Relaxed surfaces of ScCo6As4 (P-6m2)

Miller indices refer to the conventional cell with roughly a = 6.8 Å, c = 3.6 Å. A slab's termination, or an adsorbate's site, needn't be the most stable one. Unless it was free, the lattice is the bulk crystal's, which may come from another functional.

A (20-21) slab (32 As, 48 Co and 8 Sc atoms), relaxed in RPBE with the first 44 atoms held:
88
Lattice="9.9618 0 0 -4.7025 12.8526 0 0 0 23.1039" pbc="T T F"
As 2.073 0.757 9.743
As -0.278 7.183 9.743
Co 4.322 1.578 9.811
Co 1.971 8.004 9.811
Co 5.634 5.701 10.189
Co 3.282 12.127 10.189
Co -0.177 1.381 10.281
Co -1.593 5.254 10.282
Co -2.528 7.807 10.281
Co -3.945 11.68 10.282
Sc 7.054 2.581 10.508
Sc 4.702 9.008 10.508
Co 2.073 2.956 10.666
Co 1.142 5.501 10.666
Co -0.278 9.382 10.666
Co -1.21 11.927 10.666
As 5.739 0.062 10.8
As 4.425 3.651 10.799
As 3.388 6.488 10.8
As 2.074 10.078 10.799
As -0.28 3.539 11.068
As -2.631 9.965 11.068
As 7.054 6.221 12.036
As 4.702 12.647 12.036
Co 1.693 0.616 12.104
Co -0.659 7.042 12.104
Co 3.004 4.739 12.482
Co 0.653 11.165 12.482
Co 7.155 0.418 12.574
Co 5.739 4.292 12.575
Co 4.804 6.845 12.574
Co 3.388 10.718 12.575
Sc 4.424 1.619 12.801
Sc 2.073 8.046 12.801
Co -0.557 1.994 12.959
Co -1.488 4.539 12.958
Co -2.908 8.42 12.959
Co -3.839 10.965 12.958
As 1.796 2.689 13.092
As 0.758 5.526 13.092
As -0.555 9.115 13.092
As -1.593 11.952 13.092
As 7.052 2.576 13.361
As 4.701 9.003 13.361
As 4.687 1.714 7.392
As 2.336 8.141 7.392
Co 6.791 2.483 7.876
Co 4.44 8.91 7.876
Co 0.694 0.255 8.006
Co 2.479 2.264 8.031
Co 1.007 6.292 8.033
Co -1.657 6.682 8.006
Co 0.128 8.69 8.031
Co -1.344 12.719 8.033
As 8.394 0.971 8.363
Sc -0.243 3.562 8.35
As 7.037 4.678 8.362
As 6.042 7.397 8.363
Sc -2.595 9.988 8.35
As 4.686 11.104 8.362
Co 6.115 0.05 8.51
Co 4.71 3.902 8.506
As 2.38 4.509 8.452
Co 3.764 6.477 8.51
Co 2.359 10.328 8.506
As 0.029 10.936 8.452
As 4.408 5.255 14.445
Co 6.668 6.076 14.4
As 2.057 11.681 14.445
Co 4.317 12.502 14.4
Co 0.313 3.752 14.679
Co -2.038 10.178 14.679
Co 3.191 3.289 14.785
Co 2.205 5.963 14.786
Co 0.84 9.715 14.785
Co -0.146 12.39 14.786
Sc 1.776 0.65 14.953
Sc -0.575 7.076 14.953
Co 6.818 1.086 15.106
Co 5.91 3.565 15.103
Co 4.467 7.512 15.106
Co 3.559 9.991 15.103
As 9.134 1.722 15.446
As 8.09 4.561 15.44
As 6.783 8.148 15.446
As 5.739 10.987 15.44
As 4.532 1.652 15.758
As 2.181 8.078 15.758

A (20-21) slab (32 As, 48 Co and 8 Sc atoms), relaxed in RPBE with the first 44 atoms held:
88
Lattice="9.9618 0 0 -4.7025 12.8526 0 0 0 23.1039" pbc="T T F"
As 4.687 1.714 6.142
As 2.336 8.141 6.142
Co 6.791 2.483 6.626
Co 4.44 8.91 6.626
Co 0.694 0.255 6.756
Co 2.479 2.264 6.781
Co 1.007 6.292 6.783
Co -1.657 6.682 6.756
Co 0.128 8.69 6.781
Co -1.344 12.719 6.783
As 8.394 0.971 7.113
Sc -0.243 3.562 7.1
As 7.037 4.678 7.112
As 6.042 7.397 7.113
Sc -2.595 9.988 7.1
As 4.686 11.104 7.112
As 2.38 4.509 7.202
As 0.029 10.936 7.202
Co 6.115 0.05 7.26
Co 4.71 3.902 7.256
Co 3.764 6.477 7.26
Co 2.359 10.328 7.256
As 2.073 0.757 8.493
As -0.278 7.183 8.493
Co 4.322 1.578 8.561
Co 1.971 8.004 8.561
Co 5.634 5.701 8.939
Co 3.282 12.127 8.939
Co -0.177 1.381 9.031
Co -1.593 5.254 9.032
Co -2.528 7.807 9.031
Co -3.945 11.68 9.032
Sc 7.054 2.581 9.258
Sc 4.702 9.008 9.258
Co 2.073 2.956 9.416
Co 1.142 5.501 9.416
Co -0.278 9.382 9.416
Co -1.21 11.927 9.416
As 5.739 0.062 9.55
As 4.425 3.651 9.549
As 3.388 6.488 9.55
As 2.074 10.078 9.549
As -0.28 3.539 9.818
As -2.631 9.965 9.818
As 7.056 6.223 10.782
As 4.705 12.649 10.782
Co 1.71 0.619 10.854
Co -0.642 7.046 10.854
Co 3.023 4.746 11.241
Co 0.672 11.173 11.241
Co 7.167 0.394 11.326
Co 5.729 4.317 11.328
Co 4.816 6.82 11.326
Co 3.378 10.744 11.328
Sc 4.479 1.637 11.654
Co -0.552 1.99 11.696
Co -1.49 4.551 11.7
Sc 2.128 8.064 11.654
Co -2.904 8.416 11.696
Co -3.841 10.977 11.7
As 1.801 2.708 11.843
As 0.779 5.513 11.843
As -0.55 9.134 11.843
As -1.572 11.94 11.843
As 7.126 2.602 12.079
As 4.775 9.028 12.079
As 4.421 5.259 13.207
Co 6.681 6.081 13.153
As 2.07 11.686 13.207
Co 4.329 12.507 13.153
Co 0.321 3.756 13.425
Co -2.03 10.182 13.425
Co 3.207 3.29 13.547
Co 2.219 5.973 13.549
Co 0.855 9.716 13.547
Co -0.132 12.4 13.549
Sc 1.794 0.653 13.693
Sc -0.557 7.079 13.693
Co 6.83 1.103 13.833
Co 5.932 3.56 13.829
Co 4.479 7.529 13.833
Co 3.58 9.986 13.829
As 9.148 1.726 14.194
As 8.103 4.567 14.188
As 6.797 8.152 14.194
As 5.752 10.993 14.188
As 4.555 1.661 14.542
As 2.204 8.087 14.542

A (20-21) slab (32 As, 48 Co and 8 Sc atoms), relaxed in RPBE with the first 44 atoms held:
88
Lattice="9.9618 0 0 -4.7025 12.8526 0 0 0 23.1039" pbc="T T F"
As 4.532 1.652 6.096
As 2.181 8.078 6.096
As 9.134 1.722 6.408
As 8.09 4.561 6.414
As 6.783 8.148 6.408
As 5.739 10.987 6.414
Co 6.818 1.086 6.748
Co 4.467 7.512 6.748
Co 5.91 3.565 6.751
Co 3.559 9.991 6.751
Sc 1.776 0.65 6.901
Sc -0.575 7.076 6.901
Co 3.191 3.289 7.069
Co 2.205 5.963 7.068
Co 0.84 9.715 7.069
Co -0.146 12.39 7.068
Co 0.313 3.752 7.175
Co -2.038 10.178 7.175
As 4.408 5.255 7.409
As 2.057 11.681 7.409
Co 6.668 6.076 7.454
Co 4.317 12.502 7.454
As 7.052 2.576 8.493
As 4.701 9.003 8.493
As 1.796 2.689 8.762
As 0.758 5.526 8.762
As -0.555 9.115 8.762
As -1.593 11.952 8.762
Co -0.557 1.994 8.895
Co -1.488 4.539 8.895
Co -2.908 8.42 8.895
Co -3.839 10.965 8.895
Sc 4.424 1.619 9.053
Sc 2.073 8.046 9.053
Co 7.155 0.418 9.28
Co 5.739 4.292 9.279
Co 4.804 6.845 9.28
Co 3.388 10.718 9.279
Co 3.004 4.739 9.372
Co 0.653 11.165 9.372
Co 1.693 0.616 9.75
Co -0.659 7.042 9.75
As 7.054 6.221 9.818
As 4.702 12.647 9.818
As -0.298 3.53 10.769
As -2.65 9.956 10.769
As 5.735 0.028 11.043
As 4.404 3.676 11.046
As 3.384 6.454 11.043
As 2.053 10.102 11.046
Co 2.066 2.99 11.217
Co 1.153 5.475 11.21
Co -0.286 9.416 11.217
Co -1.198 11.901 11.21
Sc 7.043 2.579 11.457
Sc 4.692 9.005 11.457
Co -0.225 1.36 11.6
Co -1.641 5.241 11.597
Co -2.576 7.787 11.6
Co -3.992 11.667 11.597
Co 5.655 5.705 11.678
Co 3.303 12.132 11.678
Co 4.336 1.585 12.032
Co 1.984 8.011 12.032
As 2.082 0.759 12.054
As -0.269 7.186 12.054
Co 6.116 0.056 13.338
Co 4.714 3.899 13.344
Co 3.764 6.483 13.338
Co 2.363 10.325 13.344
As 2.381 4.51 13.41
As 0.03 10.937 13.41
As 8.392 0.966 13.54
Sc -0.236 3.561 13.493
As 7.036 4.681 13.54
As 6.041 7.392 13.54
Sc -2.587 9.988 13.493
As 4.685 11.107 13.54
Co 0.717 0.265 13.827
Co 2.469 2.254 13.795
Co 0.993 6.293 13.793
Co -1.635 6.691 13.827
Co 0.118 8.68 13.795
Co -1.358 12.719 13.793
Co 6.788 2.483 14.031
Co 4.437 8.909 14.031
As 4.671 1.708 14.454
As 2.32 8.134 14.454

A (20-21) slab with H added as an adsorbate (32 As, 48 Co, 1 H and 8 Sc atoms, net moment 0.9 μB), relaxed in RPBE with the first 44 atoms held:
89
Lattice="9.9618 0 0 -4.7025 12.8526 0 0 0 23.1039" pbc="T T F"
As 4.532 1.652 6.096
As 2.181 8.078 6.096
As 9.134 1.722 6.408
As 8.09 4.561 6.414
As 6.783 8.148 6.408
As 5.739 10.987 6.414
Co 6.818 1.086 6.748
Co 4.467 7.512 6.748
Co 5.91 3.565 6.751
Co 3.559 9.991 6.751
Sc 1.776 0.65 6.901
Sc -0.575 7.076 6.901
Co 3.191 3.289 7.069
Co 2.205 5.963 7.068
Co 0.84 9.715 7.069
Co -0.146 12.39 7.068
Co 0.313 3.752 7.175
Co -2.038 10.178 7.175
As 4.408 5.255 7.409
As 2.057 11.681 7.409
Co 6.668 6.076 7.454
Co 4.317 12.502 7.454
As 7.052 2.576 8.493
As 4.701 9.003 8.493
As 1.796 2.689 8.762
As 0.758 5.526 8.762
As -0.555 9.115 8.762
As -1.593 11.952 8.762
Co -0.557 1.994 8.895
Co -1.488 4.539 8.895
Co -2.908 8.42 8.895
Co -3.839 10.965 8.895
Sc 4.424 1.619 9.053
Sc 2.073 8.046 9.053
Co 7.155 0.418 9.28
Co 5.739 4.292 9.279
Co 4.804 6.845 9.28
Co 3.388 10.718 9.279
Co 3.004 4.739 9.372
Co 0.653 11.165 9.372
Co 1.693 0.616 9.75
Co -0.659 7.042 9.75
As 7.054 6.221 9.818
As 4.702 12.647 9.818
As -0.296 3.522 10.769
As -2.65 9.95 10.78
As 5.731 0.029 11.036
As 4.404 3.673 11.046
As 3.385 6.45 11.042
As 2.054 10.098 11.038
Co 2.065 2.982 11.207
Co 1.157 5.468 11.214
Co -0.287 9.421 11.213
Co -1.197 11.903 11.205
Sc 4.7 8.981 11.448
Sc 7.046 2.571 11.469
Co -0.197 1.355 11.617
Co -1.637 5.235 11.596
Co -2.567 7.785 11.607
Co -4.007 11.655 11.575
Co 5.657 5.705 11.68
Co 3.291 12.141 11.671
Co 4.324 1.579 12.019
Co 1.982 8.009 12.024
As 2.084 0.748 12.066
As -0.265 7.183 12.051
Co 6.109 0.057 13.333
Co 3.776 6.494 13.341
Co 2.347 10.319 13.336
Co 4.725 3.891 13.352
As 2.39 4.516 13.419
As 0.028 10.936 13.395
As 8.424 0.961 13.537
Sc -0.23 3.59 13.488
As 7.039 4.673 13.538
As 6.057 7.418 13.547
Sc -2.627 10.113 13.524
As 4.633 11.098 13.499
Co 0.731 0.169 13.842
Co 2.472 2.268 13.789
Co 0.998 6.291 13.789
Co -1.624 6.677 13.828
Co 0.109 8.683 13.784
Co -1.352 12.715 13.837
Co 6.825 2.474 14.042
Co 4.427 8.909 14.046
As 4.693 1.711 14.431
As 2.307 8.137 14.454
H -2.69 12.171 14.642

A (20-21) slab with H added as an adsorbate (32 As, 48 Co, 1 H and 8 Sc atoms, net moment 0.8 μB), relaxed in RPBE with the first 44 atoms held:
89
Lattice="9.9618 0 0 -4.7025 12.8526 0 0 0 23.1039" pbc="T T F"
As 4.687 1.714 6.142
As 2.336 8.141 6.142
Co 6.791 2.483 6.626
Co 4.44 8.91 6.626
Co 0.694 0.255 6.756
Co 2.479 2.264 6.781
Co 1.007 6.292 6.783
Co -1.657 6.682 6.756
Co 0.128 8.69 6.781
Co -1.344 12.719 6.783
As 8.394 0.971 7.113
Sc -0.243 3.562 7.1
As 7.037 4.678 7.112
As 6.042 7.397 7.113
Sc -2.595 9.988 7.1
As 4.686 11.104 7.112
As 2.38 4.509 7.202
As 0.029 10.936 7.202
Co 6.115 0.05 7.26
Co 4.71 3.902 7.256
Co 3.764 6.477 7.26
Co 2.359 10.328 7.256
As 2.073 0.757 8.493
As -0.278 7.183 8.493
Co 4.322 1.578 8.561
Co 1.971 8.004 8.561
Co 5.634 5.701 8.939
Co 3.282 12.127 8.939
Co -0.177 1.381 9.031
Co -1.593 5.254 9.032
Co -2.528 7.807 9.031
Co -3.945 11.68 9.032
Sc 7.054 2.581 9.258
Sc 4.702 9.008 9.258
Co 2.073 2.956 9.416
Co 1.142 5.501 9.416
Co -0.278 9.382 9.416
Co -1.21 11.927 9.416
As 5.739 0.062 9.55
As 4.425 3.651 9.549
As 3.388 6.488 9.55
As 2.074 10.078 9.549
As -0.28 3.539 9.818
As -2.631 9.965 9.818
As 7.053 6.224 10.785
As 4.714 12.649 10.783
Co 1.712 0.622 10.851
Co -0.644 7.045 10.853
Co 3.018 4.743 11.242
Co 0.673 11.172 11.235
Co 7.174 0.398 11.311
Co 5.723 4.317 11.331
Co 4.811 6.82 11.329
Co 3.389 10.745 11.313
Sc 4.481 1.628 11.653
Co -0.557 1.989 11.696
Co -1.495 4.55 11.7
Sc 2.127 8.076 11.653
Co -2.883 8.42 11.719
Co -3.824 10.988 11.722
As 1.799 2.705 11.846
As 0.773 5.515 11.843
As -0.543 9.133 11.838
As -1.567 11.947 11.838
As 7.12 2.599 12.08
As 4.778 9.033 12.075
Co 4.302 12.497 13.147
As 4.405 5.253 13.216
Co 6.664 6.074 13.156
As 2.041 11.675 13.182
Co 0.301 3.747 13.429
Co 3.205 3.274 13.543
Co 2.21 5.991 13.539
Co -1.992 10.2 13.481
Co 0.748 9.757 13.65
Sc 1.768 0.633 13.68
Sc -0.587 7.076 13.685
Co -0.184 12.301 13.653
Co 6.801 1.078 13.82
Co 5.909 3.541 13.826
Co 4.453 7.532 13.82
Co 3.543 9.982 13.812
As 9.124 1.711 14.19
As 8.081 4.561 14.195
As 6.766 8.147 14.189
As 5.721 10.985 14.189
H -0.583 10.717 14.358
As 4.531 1.629 14.528
As 2.164 8.098 14.526

A (20-21) slab with O added as an adsorbate (32 As, 48 Co, 1 O and 8 Sc atoms, net moment 1 μB), relaxed in RPBE with the first 44 atoms held:
89
Lattice="9.9618 0 0 -4.7025 12.8526 0 0 0 23.1039" pbc="T T F"
As 4.532 1.652 6.096
As 2.181 8.078 6.096
As 9.134 1.722 6.408
As 8.09 4.561 6.414
As 6.783 8.148 6.408
As 5.739 10.987 6.414
Co 6.818 1.086 6.748
Co 4.467 7.512 6.748
Co 5.91 3.565 6.751
Co 3.559 9.991 6.751
Sc 1.776 0.65 6.901
Sc -0.575 7.076 6.901
Co 3.191 3.289 7.069
Co 2.205 5.963 7.068
Co 0.84 9.715 7.069
Co -0.146 12.39 7.068
Co 0.313 3.752 7.175
Co -2.038 10.178 7.175
As 4.408 5.255 7.409
As 2.057 11.681 7.409
Co 6.668 6.076 7.454
Co 4.317 12.502 7.454
As 7.052 2.576 8.493
As 4.701 9.003 8.493
As 1.796 2.689 8.762
As 0.758 5.526 8.762
As -0.555 9.115 8.762
As -1.593 11.952 8.762
Co -0.557 1.994 8.895
Co -1.488 4.539 8.895
Co -2.908 8.42 8.895
Co -3.839 10.965 8.895
Sc 4.424 1.619 9.053
Sc 2.073 8.046 9.053
Co 7.155 0.418 9.28
Co 5.739 4.292 9.279
Co 4.804 6.845 9.28
Co 3.388 10.718 9.279
Co 3.004 4.739 9.372
Co 0.653 11.165 9.372
Co 1.693 0.616 9.75
Co -0.659 7.042 9.75
As 7.054 6.221 9.818
As 4.702 12.647 9.818
As -0.303 3.541 10.773
As -2.645 9.967 10.823
As 5.741 0.039 11.034
As 4.403 3.67 11.039
As 3.371 6.453 11.034
As 2.055 10.092 11.038
Co 2.066 2.986 11.217
Co 1.149 5.472 11.195
Co -0.28 9.42 11.231
Co -1.189 11.914 11.185
Sc 4.699 9.044 11.425
Sc 7.035 2.6 11.474
Co -0.236 1.368 11.598
Co -2.593 7.786 11.576
Co -3.996 11.687 11.591
Co -1.606 5.27 11.656
Co 5.648 5.678 11.655
Co 3.304 12.119 11.672
Co 4.331 1.581 12.019
Co 1.971 8.008 12.04
As 2.076 0.755 12.056
As -0.267 7.199 12.061
Co 6.124 0.077 13.327
Co 4.74 3.884 13.348
Co 3.708 6.441 13.317
Co 2.354 10.315 13.336
As 0.06 10.963 13.296
As 2.378 4.474 13.395
As 5.928 7.314 13.429
As 8.378 0.943 13.539
Sc -0.207 3.459 13.493
As 4.704 11.088 13.531
As 7.075 4.697 13.565
Sc -2.526 9.83 13.715
Co 0.698 0.279 13.827
Co 2.48 2.232 13.8
Co 1.004 6.26 13.76
Co -1.342 12.706 13.775
Co -1.725 6.848 13.893
Co 0.099 8.699 13.896
Co 4.42 8.888 13.978
Co 6.813 2.502 14.058
As 4.688 1.694 14.443
As 2.324 8.11 14.456
O -1.55 8.52 14.82

A (20-21) slab with N added as an adsorbate (32 As, 48 Co, 1 N and 8 Sc atoms, net moment 1.8 μB), relaxed in RPBE with the first 46 atoms held:
89
Lattice="9.9618 0 0 -4.7025 12.8526 0 0 0 23.1039" pbc="T T F"
As 4.532 1.652 6.096
As 2.181 8.078 6.096
As 9.134 1.722 6.408
As 8.09 4.561 6.414
As 6.783 8.148 6.408
As 5.739 10.987 6.414
Co 6.818 1.086 6.748
Co 4.467 7.512 6.748
Co 5.91 3.565 6.751
Co 3.559 9.991 6.751
Sc 1.776 0.65 6.901
Sc -0.575 7.076 6.901
Co 3.191 3.289 7.069
Co 2.205 5.963 7.068
Co 0.84 9.715 7.069
Co -0.146 12.39 7.068
Co 0.313 3.752 7.175
Co -2.038 10.178 7.175
As 4.408 5.255 7.409
As 2.057 11.681 7.409
Co 6.668 6.076 7.454
Co 4.317 12.502 7.454
As 7.052 2.576 8.493
As 4.701 9.003 8.493
As 1.796 2.689 8.762
As 0.758 5.526 8.762
As -0.555 9.115 8.762
As -1.593 11.952 8.762
Co -0.557 1.994 8.895
Co -1.488 4.539 8.895
Co -2.908 8.42 8.895
Co -3.839 10.965 8.895
Sc 4.424 1.619 9.053
Sc 2.073 8.046 9.053
Co 7.155 0.418 9.28
Co 5.739 4.292 9.279
Co 4.804 6.845 9.28
Co 3.388 10.718 9.279
Co 3.004 4.739 9.372
Co 0.653 11.165 9.372
Co 1.693 0.616 9.75
Co -0.659 7.042 9.75
As 7.054 6.221 9.818
As 4.702 12.647 9.818
As -0.28 3.539 10.786
As -2.631 9.965 10.786
As 5.736 0.023 11.047
As 4.413 3.682 11.048
As 3.391 6.457 11.054
As 2.056 10.092 11.057
Co 2.078 2.99 11.209
Co 1.177 5.477 11.209
Co -0.273 9.419 11.216
Co -1.193 11.909 11.206
Sc 7.054 2.565 11.445
Sc 4.717 9.018 11.45
Co -0.217 1.362 11.598
Co -1.606 5.25 11.611
Co -2.524 7.795 11.605
Co -3.981 11.684 11.59
Co 5.673 5.722 11.682
Co 3.303 12.122 11.672
Co 4.345 1.591 12.029
As -0.221 7.196 12.004
As 2.097 0.766 12.057
Co 1.985 8.002 12.052
Co 6.119 0.063 13.347
Co 4.721 3.905 13.351
Co 3.778 6.488 13.359
Co 2.366 10.314 13.359
As 8.387 0.957 13.535
Sc -0.193 3.461 13.501
As 2.375 4.528 13.472
As 7.048 4.661 13.514
As 6.074 7.401 13.506
Sc -2.596 10.096 13.495
As 0.048 10.923 13.463
As 4.688 11.138 13.521
Co 0.728 0.287 13.828
Co 2.482 2.267 13.796
Co -1.616 6.683 13.837
Co -1.339 12.721 13.794
Co 0.956 6.34 13.928
Co 0.121 8.612 13.933
Co 4.565 8.957 14.039
Co 6.803 2.49 14.05
As 2.473 8.185 14.411
As 4.684 1.715 14.455
N -0.317 7.16 14.91

A (20-21) slab with N added as an adsorbate (32 As, 48 Co, 1 N and 8 Sc atoms, net moment 2 μB), relaxed in RPBE with the first 48 atoms held:
89
Lattice="9.9618 0 0 -4.7025 12.8526 0 0 0 23.1039" pbc="T T F"
As 4.687 1.714 6.142
As 2.336 8.141 6.142
Co 6.791 2.483 6.626
Co 4.44 8.91 6.626
Co 0.694 0.255 6.756
Co 2.479 2.264 6.781
Co 1.007 6.292 6.783
Co -1.657 6.682 6.756
Co 0.128 8.69 6.781
Co -1.344 12.719 6.783
As 8.394 0.971 7.113
Sc -0.243 3.562 7.1
As 7.037 4.678 7.112
As 6.042 7.397 7.113
Sc -2.595 9.988 7.1
As 4.686 11.104 7.112
As 2.38 4.509 7.202
As 0.029 10.936 7.202
Co 6.115 0.05 7.26
Co 4.71 3.902 7.256
Co 3.764 6.477 7.26
Co 2.359 10.328 7.256
As 2.073 0.757 8.493
As -0.278 7.183 8.493
Co 4.322 1.578 8.561
Co 1.971 8.004 8.561
Co 5.634 5.701 8.939
Co 3.282 12.127 8.939
Co -0.177 1.381 9.031
Co -1.593 5.254 9.032
Co -2.528 7.807 9.031
Co -3.945 11.68 9.032
Sc 7.054 2.581 9.258
Sc 4.702 9.008 9.258
Co 2.073 2.956 9.416
Co 1.142 5.501 9.416
Co -0.278 9.382 9.416
Co -1.21 11.927 9.416
As 5.739 0.062 9.55
As 4.425 3.651 9.549
As 3.388 6.488 9.55
As 2.074 10.078 9.549
As -0.28 3.539 9.818
As -2.631 9.965 9.818
As 7.054 6.221 10.786
As 4.702 12.647 10.786
Co 1.693 0.616 10.854
Co -0.659 7.042 10.854
Co 3.003 4.739 11.244
Co 0.662 11.17 11.243
Co 7.166 0.4 11.328
Co 5.746 4.307 11.309
Co 4.81 6.823 11.309
Co 3.367 10.741 11.329
Sc 2.122 8.091 11.646
Sc 4.514 1.623 11.653
Co -0.496 1.99 11.749
Co -1.451 4.577 11.749
Co -2.924 8.411 11.697
Co -3.852 10.971 11.702
As 1.832 2.688 11.824
As 0.783 5.545 11.822
As -0.568 9.135 11.841
As -1.584 11.936 11.842
As 7.151 2.611 12.083
As 4.758 9.022 12.081
As 4.401 5.248 13.139
Co 6.642 6.075 13.152
As 2.035 11.673 13.214
Co 4.295 12.487 13.153
Co -2.06 10.167 13.429
Co 0.839 9.684 13.543
Co -0.157 12.423 13.542
Co 0.398 3.792 13.587
Sc 1.732 0.604 13.676
Sc -0.63 7.078 13.672
Co 6.797 1.106 13.821
Co 2.998 3.381 13.76
Co 5.875 3.553 13.812
Co 2.121 5.769 13.757
Co 4.419 7.49 13.817
Co 3.543 9.961 13.824
As 9.105 1.682 14.229
As 8.039 4.573 14.221
As 6.751 8.143 14.196
As 5.71 10.976 14.201
As 4.504 1.669 14.541
As 2.164 8.049 14.543
N 1.745 4.278 14.632

A (20-21) slab with N added as an adsorbate (32 As, 48 Co, 1 N and 8 Sc atoms, net moment 0.7 μB), relaxed in RPBE with the first 46 atoms held:
89
Lattice="9.9618 0 0 -4.7025 12.8526 0 0 0 23.1039" pbc="T T F"
As 4.532 1.652 6.096
As 2.181 8.078 6.096
As 9.134 1.722 6.408
As 8.09 4.561 6.414
As 6.783 8.148 6.408
As 5.739 10.987 6.414
Co 6.818 1.086 6.748
Co 4.467 7.512 6.748
Co 5.91 3.565 6.751
Co 3.559 9.991 6.751
Sc 1.776 0.65 6.901
Sc -0.575 7.076 6.901
Co 3.191 3.289 7.069
Co 2.205 5.963 7.068
Co 0.84 9.715 7.069
Co -0.146 12.39 7.068
Co 0.313 3.752 7.175
Co -2.038 10.178 7.175
As 4.408 5.255 7.409
As 2.057 11.681 7.409
Co 6.668 6.076 7.454
Co 4.317 12.502 7.454
As 7.052 2.576 8.493
As 4.701 9.003 8.493
As 1.796 2.689 8.762
As 0.758 5.526 8.762
As -0.555 9.115 8.762
As -1.593 11.952 8.762
Co -0.557 1.994 8.895
Co -1.488 4.539 8.895
Co -2.908 8.42 8.895
Co -3.839 10.965 8.895
Sc 4.424 1.619 9.053
Sc 2.073 8.046 9.053
Co 7.155 0.418 9.28
Co 5.739 4.292 9.279
Co 4.804 6.845 9.28
Co 3.388 10.718 9.279
Co 3.004 4.739 9.372
Co 0.653 11.165 9.372
Co 1.693 0.616 9.75
Co -0.659 7.042 9.75
As 7.054 6.221 9.818
As 4.702 12.647 9.818
As -0.28 3.539 10.786
As -2.631 9.965 10.786
As 5.74 0.041 11.035
As 4.411 3.673 11.044
As 3.381 6.452 11.031
As 2.052 10.091 11.039
Co 2.077 2.985 11.216
Co 1.168 5.466 11.196
Co -0.281 9.409 11.209
Co -1.189 11.907 11.199
Sc 4.703 9.051 11.403
Sc 7.045 2.596 11.472
Co -0.233 1.363 11.601
Co -1.6 5.267 11.648
Co -2.58 7.782 11.578
Co -3.991 11.677 11.591
Co 5.653 5.692 11.663
Co 3.298 12.117 11.669
Co 4.33 1.583 12.02
As -0.245 7.191 12.046
Co 1.997 8.009 12.039
As 2.077 0.754 12.06
Co 6.127 0.093 13.333
Co 3.705 6.44 13.328
Co 2.319 10.328 13.346
As 0.035 10.973 13.304
Co 4.752 3.893 13.354
As 2.376 4.48 13.408
As 5.919 7.339 13.427
As 8.379 0.944 13.541
Sc -0.189 3.427 13.502
As 4.68 11.091 13.52
As 7.096 4.711 13.555
Sc -2.583 9.899 13.679
Co 0.706 0.273 13.834
Co 2.485 2.245 13.797
Co 1.003 6.268 13.759
Co -1.341 12.725 13.787
Co -1.738 6.95 13.877
Co 0.052 8.708 13.898
Co 4.391 8.894 13.959
Co 6.827 2.518 14.078
As 4.697 1.71 14.447
As 2.301 8.119 14.456
N -1.504 8.47 14.732

A (20-21) slab (32 As, 48 Co and 8 Sc atoms), relaxed in RPBE with the first 46 atoms held:
88
Lattice="9.9618 0 0 -4.7025 12.8526 0 0 0 23.1039" pbc="T T F"
As 4.532 1.652 6.096
As 2.181 8.078 6.096
As 9.134 1.722 6.408
As 8.09 4.561 6.414
As 6.783 8.148 6.408
As 5.739 10.987 6.414
Co 6.818 1.086 6.748
Co 4.467 7.512 6.748
Co 5.91 3.565 6.751
Co 3.559 9.991 6.751
Sc 1.776 0.65 6.901
Sc -0.575 7.076 6.901
Co 3.191 3.289 7.069
Co 2.205 5.963 7.068
Co 0.84 9.715 7.069
Co -0.146 12.39 7.068
Co 0.313 3.752 7.175
Co -2.038 10.178 7.175
As 4.408 5.255 7.409
As 2.057 11.681 7.409
Co 6.668 6.076 7.454
Co 4.317 12.502 7.454
As 7.052 2.576 8.493
As 4.701 9.003 8.493
As 1.796 2.689 8.762
As 0.758 5.526 8.762
As -0.555 9.115 8.762
As -1.593 11.952 8.762
Co -0.557 1.994 8.895
Co -1.488 4.539 8.895
Co -2.908 8.42 8.895
Co -3.839 10.965 8.895
Sc 4.424 1.619 9.053
Sc 2.073 8.046 9.053
Co 7.155 0.418 9.28
Co 5.739 4.292 9.279
Co 4.804 6.845 9.28
Co 3.388 10.718 9.279
Co 3.004 4.739 9.372
Co 0.653 11.165 9.372
Co 1.693 0.616 9.75
Co -0.659 7.042 9.75
As 7.054 6.221 9.818
As 4.702 12.647 9.818
As -0.28 3.539 10.786
As -2.631 9.965 10.786
As 5.74 0.031 11.045
As 4.408 3.678 11.047
As 3.388 6.46 11.044
As 2.056 10.105 11.047
Co 2.075 2.992 11.219
Co 1.16 5.481 11.212
Co -0.276 9.418 11.218
Co -1.191 11.908 11.212
Sc 7.053 2.587 11.457
Sc 4.701 9.014 11.455
Co -0.219 1.363 11.601
Co -1.634 5.244 11.598
Co -2.569 7.789 11.602
Co -3.985 11.671 11.599
Co 5.66 5.706 11.68
Co 3.309 12.131 11.679
Co 4.341 1.587 12.032
Co 1.989 8.016 12.032
As 2.088 0.763 12.056
As -0.264 7.189 12.056
Co 6.123 0.061 13.341
Co 4.727 3.902 13.347
Co 3.772 6.486 13.339
Co 2.371 10.326 13.347
As 2.39 4.513 13.416
As 0.037 10.938 13.421
As 8.401 0.969 13.54
Sc -0.23 3.568 13.505
As 7.044 4.685 13.542
As 6.052 7.396 13.54
Sc -2.582 10 13.503
As 4.689 11.112 13.542
Co 0.727 0.267 13.83
Co 2.478 2.257 13.798
Co 1.001 6.296 13.796
Co -1.624 6.692 13.831
Co 0.128 8.683 13.8
Co -1.349 12.723 13.796
Co 6.801 2.487 14.04
Co 4.45 8.913 14.035
As 4.682 1.713 14.453
As 2.332 8.138 14.452
